Relaxed structures from a DFT study of self-trapped holes (a peroxide at charge +2) in amorphous In-Zn oxide (In:Zn = 5:1)

They can include metastable forms and reference structures, such as a clean host or a free molecule. Learned potentials proposed many of the starting structures, and made any amorphous part.

A periodic cell (In60O102Zn12), relaxed in r2SCAN:
174
Lattice="13.2563 0 0 0 13.2563 0 0 0 13.2563" pbc="T T T"
O 2.454 1.906 0.026
In 12.025 6.536 0.012
O 3.074 12.458 0.004
In 7.92 5.487 0.067
O 9.844 1.526 0.221
In 1.566 8.333 0.378
In 1.278 3.58 0.562
O 11.33 8.476 0.645
O 10.7 11.967 0.622
In 4.329 5.847 0.678
In 11.725 0.708 0.837
O 6.47 6.873 0.935
O 3.061 9.875 0.927
O 9.734 6.197 0.96
O 0.396 12.951 1.008
In 4.123 0.845 1.176
O 7.732 3.59 1.194
Zn 9.422 8.401 1.343
O 0.3 9.935 1.258
O 2.99 7.227 1.578
In 6.381 11.025 1.567
In 1.813 11.484 1.578
O 13.016 2.304 1.66
O 0.151 7.06 1.873
In 9.29 2.325 2.118
O 4.566 2.527 2.299
O 5.296 12.69 2.394
O 1.38 4.259 2.549
O 2.685 0.207 2.628
O 4.928 5.219 2.581
In 12.256 8.622 2.691
In 3.607 9.002 2.726
O 7.959 11.737 2.712
In 10.027 11.704 2.714
O 10.625 0.638 2.753
In 0.77 0.818 2.83
O 5.625 9.446 2.838
In 6.386 3.515 2.938
Zn 1.698 6.341 2.87
O 10.381 9.637 2.907
O 10.573 3.85 2.969
In 9.553 5.724 3.01
In 6.506 6.825 2.988
O 8.47 7.699 2.982
O 7.64 1.827 3.292
In 12.637 3.628 3.3
In 3.427 3.815 3.455
O 2.606 10.817 3.47
O 13.024 12.37 3.605
O 7.617 5.133 3.675
In 6.91 13.225 3.795
O 11.071 7.008 3.963
O 2.324 8.059 4.066
In 3.862 12.496 4.152
O 13.066 1.816 4.446
O 2.638 5.445 4.468
In 9.52 8.583 4.611
O 12.865 9.371 4.646
In 11.537 0.265 4.716
O 5.542 7.392 4.688
O 5.135 3.571 4.809
In 0.945 11.194 4.825
O 10.336 11.852 4.798
In 5.936 9.457 5.035
O 5.58 11.488 4.974
O 2.353 2.734 5.19
O 12.741 4.624 5.235
O 5.064 0.689 5.29
In 3.595 7.081 5.442
O 2.218 12.763 5.43
Zn 1.008 8.267 5.481
O 7.929 9.622 5.5
O 7.933 13.201 5.645
In 11.536 6.327 5.935
In 1.489 4.586 6.004
In 1.134 1.128 6.122
O 10.619 1.666 6.091
In 6.124 4.788 6.098
O 7.996 3.633 6.155
O 9.521 6.954 6.208
In 4.072 2.193 6.264
In 8.996 11.351 6.324
Zn 11.742 3.287 6.486
O 1.639 6.726 6.531
O 4.318 8.892 6.509
O 12.828 12.814 6.542
O 10.239 9.557 6.602
O 1.268 9.994 6.554
In 8.509 1.73 6.657
In 6.016 12.674 6.739
In 12.278 9.705 6.844
O 4.399 5.989 7.001
O 7.093 6.227 7.185
O 12.468 7.652 7.219
In 8.864 5.103 7.301
O 13.114 2.282 7.392
O 10.963 4.801 7.41
O 5.079 3.426 7.573
O 2.685 1.198 7.779
In 8.897 8.229 7.805
In 3.03 10.022 7.843
O 7.433 11.546 7.807
In 11.396 0.69 7.905
O 1.98 4.048 7.929
O 6.926 0.993 7.969
In 5.528 7.52 7.991
O 4.586 11.662 7.971
O 10.109 12.146 8.095
Zn 0.46 12.201 8.213
In 0.864 6.951 8.439
O 7.033 8.814 8.434
O 9.565 1.509 8.637
In 3.767 4.826 8.632
O 12.549 10.634 8.703
In 1.214 2.267 9.063
O 7.753 3.752 9.067
O 9.204 6.266 9.089
O 1.651 8.729 9.145
O 1.999 11.473 9.094
In 6.054 2.501 9.163
In 6.08 10.549 9.229
In 8.39 12.968 9.226
O 12.927 0.44 9.308
O 4.458 9.043 9.26
In 3.544 12.938 9.354
O 5.51 6.053 9.594
O 9.611 9.054 9.586
In 11.081 5.463 9.71
O 13.078 5.751 9.666
In 10.69 10.769 9.705
O 2.583 6.176 9.844
O 5.031 1.006 10.142
In 7.476 5.575 10.168
O 4.418 3.671 10.306
In 9.089 2.701 10.433
O 10.967 3.508 10.424
In 0.621 10.143 10.413
O 7.548 11.418 10.472
O 2.289 0.884 10.604
In 3.205 8.037 10.578
O 1.018 3.312 10.83
O 4.784 11.677 10.801
O 10.273 12.484 10.913
Zn 12.103 13.119 10.949
O 7.972 0.978 11.004
O 11.801 9.662 11.212
In 1.178 5.378 11.313
Zn 4.701 5.394 11.284
In 9.643 8.141 11.45
In 3.679 2.22 11.549
O 10.824 6.494 11.535
Zn 12.421 3.087 11.589
Zn 6.077 13.184 11.552
O 8.033 4.07 11.699
O 7.723 7.032 11.688
O 2.252 9.524 11.727
O 0.136 11.765 11.741
O 4.416 7.239 12.109
O 12.594 1.252 12.22
O 0.597 7.216 12.221
Zn 7.567 10.549 12.16
In 1.317 0.234 12.384
In 3.909 10.708 12.401
Zn 6.201 7.998 12.631
In 9.066 13.082 12.565
O 5.349 1.489 12.776
O 5.691 4.695 12.783
O 2.713 4.82 12.811
Zn 6.612 2.975 12.897
O 12.91 4.58 12.869
O 8.844 9.363 12.943
O 5.839 9.905 13.025
In 11.984 10.439 13.122
O 7.217 12.297 13.124

A periodic cell (In60O102Zn12, charge +2), relaxed in r2SCAN:
174
Lattice="13.2563 0 0 0 13.2563 0 0 0 13.2563" pbc="T T T"
O 2.425 1.863 0.008
In 7.97 5.523 0.026
O 9.822 1.611 0.165
In 1.543 8.36 0.286
In 1.262 3.52 0.566
In 4.137 5.783 0.642
O 10.652 12.091 0.597
In 11.684 0.804 0.803
O 2.96 9.855 0.932
O 0.315 12.759 0.927
O 9.776 6.362 0.965
O 6.923 7.137 0.999
In 4.113 0.902 1.139
O 7.743 3.646 1.172
O 0.072 9.7 1.259
Zn 8.78 8.306 1.384
In 6.354 11.177 1.47
O 13.016 2.303 1.643
O 2.872 7.221 1.553
In 1.87 11.511 1.632
In 9.273 2.359 2.101
O 12.377 5.817 2.06
O 4.566 2.579 2.249
O 0.043 6.934 2.341
O 5.285 12.812 2.368
O 1.49 4.237 2.523
O 4.932 5.253 2.49
O 2.634 0.213 2.559
O 7.95 11.809 2.638
O 10.608 0.672 2.711
O 10.352 9.587 2.702
O 5.554 9.722 2.711
In 9.999 11.697 2.652
In 0.718 0.822 2.811
In 3.621 8.962 2.756
In 6.395 3.503 2.924
O 10.53 3.879 2.943
In 12.227 8.715 2.928
In 9.605 5.78 3.041
Zn 1.813 6.313 2.986
In 6.47 6.711 2.983
In 12.636 3.793 3.21
O 8.402 7.665 3.178
O 7.639 1.837 3.267
In 3.433 3.787 3.469
O 2.608 10.823 3.501
O 13.022 12.375 3.585
O 7.635 5.103 3.666
In 6.917 13.245 3.798
O 11.045 7.155 4.056
O 2.216 8.075 4.073
In 3.873 12.547 4.111
O 5.157 7.677 4.223
O 13.026 1.864 4.399
O 2.716 5.435 4.516
In 11.496 0.287 4.654
In 9.52 8.639 4.655
O 10.329 11.831 4.728
O 5.145 3.567 4.781
O 12.837 9.495 4.774
In 5.95 9.555 4.861
In 0.948 11.261 4.882
O 5.598 11.573 4.942
O 2.348 2.749 5.182
O 12.752 4.679 5.206
O 5.066 0.731 5.282
O 7.908 9.703 5.439
O 2.235 12.837 5.384
In 3.555 7.14 5.478
Zn 0.985 8.327 5.569
O 7.953 13.22 5.643
In 1.486 4.594 5.999
In 11.577 6.371 5.974
In 1.096 1.161 6.051
O 10.623 1.655 6.074
O 8.001 3.631 6.145
In 6.109 4.709 6.144
O 9.561 6.98 6.24
In 4.042 2.183 6.279
In 9.002 11.387 6.312
Zn 11.745 3.296 6.407
O 1.64 6.732 6.545
O 4.422 8.911 6.475
O 12.843 12.761 6.515
O 10.232 9.595 6.586
O 1.308 10.054 6.606
In 8.516 1.74 6.662
In 6.021 12.709 6.73
In 12.252 9.788 6.949
O 4.424 6.029 6.987
O 7.09 6.267 7.024
In 8.876 5.137 7.224
O 12.522 7.726 7.224
O 13.12 2.304 7.333
O 10.989 4.805 7.387
O 5.046 3.431 7.583
O 2.686 1.185 7.753
In 8.98 8.233 7.843
In 3.129 10.054 7.792
O 7.436 11.581 7.807
In 11.396 0.681 7.869
O 1.998 4.083 7.922
In 5.611 7.565 7.924
O 6.92 1.018 7.966
O 4.624 11.677 7.969
O 10.136 12.133 8.099
Zn 0.496 12.223 8.187
In 0.887 6.957 8.454
O 7.13 8.799 8.49
O 9.571 1.511 8.624
In 3.776 4.876 8.637
O 12.535 10.658 8.848
In 1.249 2.262 8.977
O 7.743 3.784 9.046
O 9.211 6.241 9.027
O 1.753 8.725 9.105
O 2.05 11.494 9.059
O 12.968 0.482 9.244
In 6.063 2.526 9.168
O 4.537 9.083 9.233
In 8.403 12.977 9.209
In 6.182 10.555 9.251
In 3.593 12.957 9.339
O 5.534 6.125 9.563
O 9.883 8.918 9.55
In 11.07 5.45 9.664
O 13.054 5.838 9.724
In 10.607 10.79 9.834
O 2.564 6.185 9.885
O 4.993 1.07 10.136
In 7.519 5.623 10.139
O 4.469 3.746 10.326
In 0.803 10.201 10.299
In 9.076 2.716 10.404
O 10.975 3.49 10.377
O 7.88 11.206 10.404
In 3.334 8.017 10.515
O 2.294 0.837 10.594
O 1.131 3.292 10.747
O 4.896 11.694 10.797
O 10.321 12.596 10.91
Zn 12.14 13.169 10.858
O 7.93 0.977 10.955
In 1.147 5.361 11.32
Zn 4.851 5.44 11.273
Zn 12.495 2.959 11.396
In 3.571 2.31 11.495
O 10.706 6.412 11.542
In 9.713 8.221 11.505
Zn 6.022 0.069 11.578
O 7.752 7.075 11.649
O 11.457 9.685 11.565
O 0.173 11.721 11.627
O 8.012 4.089 11.677
O 2.277 9.447 11.7
O 12.659 1.201 12.204
O 4.412 7.234 12.162
Zn 7.584 10.543 12.154
In 1.354 0.184 12.37
In 3.942 10.691 12.383
O 0.395 7.023 12.527
In 9.051 13.145 12.53
O 5.297 1.616 12.741
O 12.91 4.352 12.734
Zn 6.211 7.976 12.652
O 2.682 4.725 12.765
Zn 6.571 3.07 12.906
O 5.753 4.877 12.869
O 5.843 9.905 12.963
O 7.182 12.344 13.025
O 8.831 9.355 13.051
In 12.146 10.817 13.13
In 11.808 6.067 13.243
O 3.102 12.425 13.244

A periodic cell (In60O102Zn12, charge +2), relaxed in HSE06:
174
Lattice="13.2563 0 0 0 13.2563 0 0 0 13.2563" pbc="T T T"
In 7.948 5.501 0.013
O 9.844 1.581 0.187
In 1.485 8.381 0.265
In 1.277 3.543 0.556
In 4.121 5.821 0.635
O 10.678 12.073 0.625
In 11.704 0.792 0.828
O 9.776 6.326 0.935
O 2.86 9.922 0.914
O 0.35 12.834 0.947
O 6.923 7.118 0.997
In 4.134 0.924 1.155
O 7.746 3.632 1.157
O 13.224 9.641 1.214
Zn 8.755 8.246 1.33
O 2.851 7.288 1.518
In 6.336 11.127 1.525
O 13.031 2.324 1.65
In 1.882 11.618 1.636
In 9.282 2.363 2.091
O 12.411 5.844 2.051
O 4.596 2.604 2.251
O 0.039 6.935 2.384
O 5.279 12.78 2.38
O 1.517 4.243 2.513
O 4.904 5.311 2.485
O 2.659 0.278 2.583
O 10.607 0.675 2.711
In 3.54 9.058 2.697
In 9.99 11.698 2.671
O 7.935 11.772 2.658
In 0.743 0.88 2.833
O 5.504 9.62 2.771
O 10.364 9.61 2.762
In 6.419 3.505 2.925
O 10.547 3.877 2.922
In 12.21 8.713 2.936
In 9.621 5.77 3.008
Zn 1.845 6.326 2.955
In 6.493 6.709 2.991
O 8.438 7.643 3.141
O 7.636 1.815 3.221
In 12.647 3.821 3.199
In 3.463 3.814 3.467
O 2.566 10.881 3.486
O 7.671 5.085 3.6
O 13.04 12.435 3.586
In 6.93 13.238 3.789
O 11.034 7.141 4.063
O 2.349 8.085 4.076
In 3.873 12.559 4.133
O 13.031 1.9 4.407
O 2.733 5.455 4.503
O 5.481 7.518 4.543
In 11.5 0.323 4.641
In 9.502 8.626 4.637
O 10.335 11.879 4.732
O 5.168 3.593 4.777
O 12.893 9.485 4.753
In 5.955 9.527 4.925
In 0.92 11.321 4.901
O 5.574 11.548 4.951
O 2.36 2.778 5.186
O 12.773 4.696 5.2
O 5.064 0.722 5.299
O 7.938 9.75 5.386
O 2.229 12.879 5.373
In 3.642 7.119 5.459
Zn 1.09 8.377 5.536
O 7.947 13.229 5.631
In 1.506 4.639 5.982
In 11.564 6.37 5.969
In 1.094 1.192 6.056
O 10.627 1.651 6.083
O 8.001 3.621 6.171
In 6.106 4.699 6.18
O 9.541 6.983 6.246
In 4.033 2.177 6.268
In 9.025 11.387 6.302
Zn 11.767 3.299 6.403
O 1.671 6.773 6.529
O 4.384 8.915 6.49
O 12.864 12.781 6.498
O 10.253 9.588 6.579
O 1.307 10.091 6.599
In 8.519 1.732 6.672
In 6.039 12.699 6.721
In 12.275 9.731 6.925
O 4.417 6.014 7.021
O 7.088 6.191 7.136
In 8.89 5.132 7.225
O 12.514 7.692 7.23
O 13.111 2.288 7.353
O 10.985 4.807 7.363
O 5.02 3.412 7.581
O 2.674 1.204 7.758
In 8.971 8.234 7.83
In 3.128 10.043 7.799
O 7.461 11.585 7.785
In 11.393 0.67 7.862
O 1.981 4.11 7.902
In 5.601 7.533 7.939
O 6.922 1.004 7.96
O 4.635 11.679 7.976
O 10.148 12.119 8.111
Zn 0.485 12.215 8.177
In 0.902 6.963 8.433
O 7.098 8.826 8.361
O 9.568 1.485 8.621
In 3.758 4.86 8.648
O 12.563 10.609 8.825
In 1.247 2.282 8.968
O 9.224 6.225 9.038
O 2.056 11.495 9.045
In 6.05 2.504 9.141
O 7.719 3.752 9.06
O 1.762 8.726 9.102
O 12.936 0.447 9.245
O 4.545 9.065 9.239
In 6.161 10.549 9.198
In 8.408 12.956 9.21
In 3.594 12.943 9.352
O 5.526 6.106 9.588
O 9.742 8.986 9.562
In 11.079 5.449 9.674
O 13.051 5.873 9.708
In 10.666 10.765 9.8
O 2.562 6.187 9.888
O 5.018 1.043 10.131
In 7.512 5.604 10.12
O 4.437 3.712 10.32
In 0.838 10.218 10.29
In 9.056 2.711 10.392
O 10.937 3.503 10.387
O 7.692 11.293 10.424
In 3.339 8.008 10.516
O 2.299 0.838 10.597
O 1.054 3.307 10.709
O 4.818 11.691 10.814
O 10.312 12.515 10.936
Zn 12.125 13.146 10.873
O 7.974 0.962 10.962
In 1.126 5.362 11.304
Zn 4.823 5.408 11.281
Zn 12.461 2.958 11.41
In 3.64 2.231 11.487
O 10.725 6.434 11.531
In 9.689 8.202 11.477
O 11.433 9.653 11.525
Zn 6.057 0 11.569
O 7.741 7.051 11.636
O 7.994 4.089 11.665
O 2.284 9.433 11.692
O 0.172 11.695 11.653
O 12.64 1.187 12.208
O 4.419 7.238 12.156
Zn 7.554 10.55 12.169
In 1.343 0.22 12.372
In 3.908 10.713 12.399
O 0.376 7.017 12.522
In 9.063 13.141 12.541
O 5.318 1.574 12.747
O 12.906 4.353 12.742
Zn 6.207 7.97 12.653
O 2.645 4.796 12.774
Zn 6.564 3.064 12.907
O 5.722 4.863 12.881
O 8.806 9.329 13.016
O 5.799 9.921 13.03
In 12.087 10.766 13.093
O 7.218 12.325 13.069
O 2.45 1.899 13.241
In 11.809 6.064 13.233
O 3.102 12.468 13.255

A periodic cell (In60O102Zn12), relaxed in HSE06:
174
Lattice="13.2563 0 0 0 13.2563 0 0 0 13.2563" pbc="T T T"
O 2.457 1.928 0.01
O 3.076 12.461 0.028
In 7.862 5.459 0.073
O 9.857 1.499 0.252
In 1.581 8.337 0.392
In 1.28 3.597 0.57
O 10.729 11.949 0.639
In 4.32 5.838 0.683
O 11.335 8.47 0.653
In 11.741 0.701 0.857
O 9.649 6.209 0.947
O 6.437 6.861 0.95
O 3.042 9.869 0.934
O 0.41 12.957 1.024
In 4.114 0.864 1.185
O 7.715 3.562 1.195
O 0.297 9.942 1.244
Zn 9.414 8.361 1.325
O 3.011 7.237 1.58
In 6.382 11.092 1.554
In 1.813 11.484 1.577
O 13.041 2.3 1.674
O 0.163 7.099 1.882
In 9.295 2.319 2.122
O 4.554 2.533 2.313
O 5.318 12.748 2.407
O 2.691 0.226 2.632
O 1.381 4.27 2.552
O 4.934 5.191 2.575
In 12.256 8.642 2.688
In 3.626 9.007 2.732
In 10.029 11.697 2.718
O 7.97 11.771 2.7
O 10.637 0.631 2.757
In 0.778 0.809 2.846
O 5.591 9.59 2.814
In 6.382 3.49 2.947
O 10.589 3.85 2.937
Zn 1.714 6.358 2.873
O 10.38 9.63 2.92
In 9.559 5.715 2.98
In 6.52 6.757 2.995
O 8.453 7.685 2.997
O 7.653 1.826 3.295
In 12.647 3.618 3.303
In 3.434 3.823 3.473
O 2.613 10.838 3.461
O 7.644 5.098 3.645
O 13.032 12.376 3.626
In 6.931 13.231 3.807
O 11.04 6.993 3.972
O 2.346 8.069 4.074
In 3.869 12.52 4.147
O 13.06 1.814 4.442
O 2.648 5.451 4.477
O 5.442 7.507 4.532
In 9.499 8.575 4.603
O 12.878 9.388 4.642
In 11.536 0.263 4.716
O 5.135 3.556 4.82
In 0.973 11.203 4.817
O 10.319 11.87 4.795
In 5.942 9.5 4.984
O 5.575 11.518 4.986
O 2.338 2.748 5.196
O 12.75 4.628 5.233
O 5.044 0.691 5.333
O 2.208 12.801 5.399
In 3.608 7.084 5.45
Zn 1.031 8.282 5.487
O 7.928 9.643 5.468
O 7.928 13.214 5.658
In 11.533 6.328 5.925
In 1.494 4.604 6.003
In 1.107 1.136 6.12
O 10.621 1.652 6.104
O 8.004 3.622 6.209
In 6.105 4.69 6.178
O 9.532 6.994 6.246
In 4.02 2.169 6.275
In 8.995 11.355 6.32
Zn 11.743 3.288 6.496
O 1.664 6.729 6.549
O 4.357 8.879 6.522
O 1.295 10.014 6.54
O 12.819 12.827 6.542
O 10.236 9.574 6.606
In 8.522 1.721 6.686
In 6.019 12.679 6.749
In 12.277 9.714 6.809
O 4.411 5.975 6.996
O 7.073 6.21 7.122
O 12.504 7.668 7.15
In 8.864 5.149 7.275
O 13.108 2.28 7.402
O 10.948 4.819 7.387
O 5.036 3.384 7.587
O 2.651 1.185 7.781
In 8.925 8.269 7.826
In 3.049 10.009 7.837
O 7.435 11.534 7.796
In 11.392 0.668 7.905
O 1.99 4.04 7.912
O 6.938 0.975 7.987
In 5.549 7.506 7.984
O 4.594 11.662 7.984
O 10.105 12.127 8.119
Zn 0.458 12.196 8.21
In 0.858 6.983 8.433
O 7.053 8.792 8.45
O 9.572 1.491 8.642
In 3.752 4.829 8.633
O 12.562 10.613 8.67
In 1.212 2.265 9.054
O 7.71 3.719 9.083
O 9.184 6.237 9.107
O 1.672 8.735 9.141
O 2.01 11.465 9.076
In 6.034 2.473 9.158
In 6.074 10.537 9.207
In 8.396 12.946 9.226
O 12.911 0.427 9.301
O 4.476 9.027 9.254
In 3.537 12.918 9.375
O 5.509 6.026 9.575
O 9.644 9.046 9.617
In 11.075 5.465 9.726
O 13.059 5.811 9.664
In 10.743 10.747 9.719
O 2.581 6.177 9.847
O 5.031 0.989 10.139
In 7.454 5.531 10.172
O 4.391 3.657 10.302
In 9.071 2.696 10.418
O 10.929 3.529 10.446
In 0.666 10.171 10.411
O 7.486 11.44 10.467
O 2.293 0.89 10.609
In 3.215 8.036 10.569
O 0.965 3.331 10.785
O 4.75 11.671 10.81
O 10.301 12.431 10.943
O 8.017 0.955 11.002
Zn 12.128 13.112 10.965
O 11.916 9.701 11.2
In 1.177 5.374 11.299
Zn 4.677 5.383 11.281
In 9.538 8.066 11.434
In 3.699 2.188 11.541
O 10.832 6.522 11.533
Zn 6.091 13.145 11.532
Zn 12.402 3.09 11.596
O 8.016 4.055 11.699
O 7.67 6.992 11.682
O 2.28 9.519 11.717
O 0.197 11.797 11.739
O 4.404 7.225 12.099
O 12.592 1.254 12.241
O 0.639 7.213 12.233
Zn 7.561 10.546 12.153
In 1.327 0.253 12.403
In 3.899 10.713 12.417
In 9.097 13.083 12.562
Zn 6.162 8.001 12.662
O 5.34 1.467 12.775
O 5.673 4.688 12.784
O 2.695 4.836 12.818
Zn 6.595 2.96 12.904
O 12.92 4.601 12.867
O 8.824 9.323 12.911
O 5.83 9.927 13.027
In 11.998 10.433 13.115
O 7.259 12.291 13.119
In 12.074 6.583 13.225

A periodic cell (In60O102Zn12, charge +1, net moment 1 μB), relaxed in HSE06:
174
Lattice="13.2563 0 0 0 13.2563 0 0 0 13.2563" pbc="T T T"
O 2.462 1.905 0.012
O 3.099 12.442 0.014
In 7.829 5.462 0.091
O 9.862 1.491 0.269
In 1.62 8.369 0.364
In 1.268 3.553 0.562
O 10.746 11.941 0.647
In 4.308 5.825 0.669
O 11.332 8.477 0.656
In 11.751 0.685 0.864
O 3.103 9.846 0.935
O 9.573 6.236 0.994
O 6.37 6.866 0.96
O 0.42 12.914 1.025
In 4.111 0.86 1.186
O 7.694 3.564 1.218
O 0.332 9.918 1.249
Zn 9.392 8.354 1.354
In 6.434 11.18 1.497
O 2.977 7.221 1.61
In 1.863 11.445 1.591
O 13.053 2.274 1.69
O 0.094 7.063 1.871
In 9.288 2.305 2.134
O 4.497 2.517 2.348
O 5.339 12.796 2.409
O 1.377 4.239 2.55
O 2.68 0.099 2.602
O 4.91 5.168 2.563
Zn 1.61 6.253 2.739
In 12.233 8.637 2.691
In 3.788 8.924 2.677
In 10.052 11.689 2.727
O 8.011 11.849 2.67
O 10.658 0.628 2.774
In 0.779 0.753 2.848
O 5.678 9.736 2.753
In 6.345 3.462 2.946
O 10.346 9.605 2.925
O 10.567 3.846 2.954
In 9.513 5.701 3.012
In 6.485 6.725 3.001
O 8.392 7.667 3.054
O 7.654 1.849 3.331
In 12.619 3.574 3.318
In 3.406 3.872 3.478
O 2.667 10.696 3.508
O 13.028 12.332 3.632
O 7.578 5.09 3.708
In 6.946 13.243 3.816
O 11.008 6.985 3.98
O 2.213 8.142 4.083
In 3.894 12.506 4.143
O 5.099 7.703 4.174
O 13.08 1.782 4.442
O 2.566 5.618 4.405
In 9.479 8.561 4.626
O 12.861 9.4 4.644
In 11.544 0.239 4.73
O 5.09 3.587 4.821
In 0.998 11.169 4.807
O 10.331 11.84 4.814
In 5.947 9.552 4.908
O 5.598 11.56 4.986
O 2.332 2.828 5.177
O 12.748 4.627 5.229
O 5.027 0.71 5.346
O 2.199 12.813 5.34
In 3.588 7.136 5.513
O 7.898 9.627 5.473
Zn 0.888 8.226 5.617
O 7.937 13.219 5.668
In 11.517 6.318 5.924
In 1.481 4.633 5.999
In 1.106 1.13 6.117
O 10.637 1.643 6.111
O 8.029 3.621 6.225
In 6.14 4.656 6.17
In 3.999 2.193 6.27
O 9.547 7.003 6.285
In 8.973 11.355 6.324
Zn 11.739 3.287 6.524
O 4.419 8.875 6.494
O 1.332 9.991 6.528
O 1.72 6.72 6.604
O 10.204 9.574 6.619
O 12.825 12.803 6.551
In 8.54 1.717 6.694
In 12.23 9.792 6.79
In 6.013 12.709 6.76
O 4.446 5.973 6.962
O 7.08 6.241 7.039
O 12.584 7.707 7.042
In 8.863 5.158 7.298
O 13.118 2.278 7.395
O 10.955 4.827 7.399
O 5.045 3.389 7.583
O 2.641 1.189 7.754
In 3.065 10.019 7.831
O 7.419 11.539 7.788
In 11.393 0.653 7.912
O 2.001 4.044 7.897
In 8.939 8.268 7.87
O 6.949 0.984 7.995
In 5.587 7.502 7.988
O 4.586 11.663 7.971
O 10.105 12.115 8.126
Zn 0.466 12.203 8.228
In 0.858 6.989 8.468
O 7.075 8.783 8.502
O 9.579 1.487 8.649
In 3.76 4.838 8.617
O 12.559 10.614 8.665
In 1.216 2.267 9.049
O 7.713 3.729 9.091
O 9.178 6.23 9.127
O 1.677 8.741 9.144
O 2.017 11.464 9.078
In 6.037 2.482 9.157
O 4.476 9.022 9.226
In 6.082 10.542 9.206
In 8.401 12.942 9.225
O 12.918 0.437 9.303
In 3.546 12.916 9.379
O 5.526 6.019 9.558
O 13.046 5.826 9.681
O 9.69 9.017 9.65
In 10.747 10.744 9.743
In 11.065 5.46 9.764
O 2.582 6.177 9.842
O 5.03 1.002 10.136
In 7.46 5.521 10.209
O 4.382 3.667 10.296
In 9.072 2.689 10.423
In 0.675 10.175 10.411
O 7.542 11.407 10.441
O 10.932 3.518 10.451
O 2.298 0.888 10.604
In 3.223 8.039 10.559
O 0.972 3.332 10.78
O 4.785 11.677 10.785
O 8.017 0.948 11.005
O 10.322 12.436 10.952
Zn 12.142 13.123 10.971
O 11.942 9.697 11.21
In 1.191 5.365 11.307
Zn 4.685 5.387 11.267
In 3.696 2.194 11.537
In 9.546 8.061 11.48
Zn 6.098 13.178 11.529
Zn 12.408 3.083 11.598
O 10.831 6.507 11.575
O 8.026 4.041 11.719
O 7.667 6.987 11.707
O 2.302 9.527 11.716
O 0.206 11.796 11.732
O 4.391 7.216 12.098
Zn 7.575 10.533 12.125
O 0.674 7.212 12.239
O 12.611 1.255 12.257
In 1.342 0.227 12.408
In 3.934 10.715 12.398
In 9.115 13.082 12.562
Zn 6.158 8.01 12.663
O 5.337 1.477 12.777
O 5.68 4.688 12.772
O 2.688 4.816 12.841
Zn 6.606 2.956 12.899
O 12.932 4.596 12.868
O 8.815 9.322 12.938
O 5.847 9.931 12.979
In 12.022 10.435 13.124
O 7.262 12.304 13.08
In 12.112 6.598 13.232
